Relaxed crystal structures

Ca2Pt2Be (Immm), relaxed in r2SCAN:
{"group": "Immm", "cell": {"a": 3.84, "b": 5.69, "c": 8.941}, "sites": [["Ca", "4i", 0, 0, 0.3045], ["Pt", "4g", 0, 0.2419, 0], ["Be", "2b", 0, 0.5, 0.5]]}

Ca2Pt2Al (Immm), relaxed in r2SCAN:
{"group": "Immm", "cell": {"a": 4.122, "b": 5.707, "c": 9.025}, "sites": [["Ca", "4i", 0, 0, 0.3045], ["Pt", "4g", 0, 0.2527, 0], ["Al", "2b", 0, 0.5, 0.5]]}

LiSr2Pt2 (Immm), relaxed in r2SCAN:
{"group": "Immm", "cell": {"a": 4.427, "b": 5.732, "c": 9.237}, "sites": [["Sr", "4i", 0, 0, 0.3053], ["Pt", "4g", 0, 0.2531, 0], ["Li", "2b", 0, 0.5, 0.5]]}

LiYb2Pt2 (Immm), relaxed in r2SCAN:
{"group": "Immm", "cell": {"a": 4.175, "b": 5.729, "c": 8.411}, "sites": [["Yb", "4i", 0, 0, 0.3013], ["Pt", "4g", 0, 0.2606, 0], ["Li", "2b", 0, 0.5, 0.5]]}

LiMg2Pt2 (Immm), relaxed in PBEsol:
{"group": "Immm", "cell": {"a": 4.004, "b": 5.536, "c": 7.442}, "sites": [["Mg", "4i", 0, 0, 0.3022], ["Pt", "4g", 0, 0.2629, 0], ["Li", "2b", 0, 0.5, 0.5]]}

Ca2PdPt2 (Immm), relaxed in PBEsol:
{"group": "Immm", "cell": {"a": 4.496, "b": 5.374, "c": 8.458}, "sites": [["Ca", "4i", 0, 0, 0.303], ["Pt", "4g", 0, 0.2579, 0], ["Pd", "2b", 0, 0.5, 0.5]]}

Ca2Pt3 (Immm), relaxed in r2SCAN:
{"group": "Immm", "cell": {"a": 4.535, "b": 5.37, "c": 8.553}, "sites": [["Ca", "4i", 0, 0, 0.3033], ["Pt", "4g", 0, 0.2568, 0], ["Pt", "2b", 0, 0.5, 0.5]]}
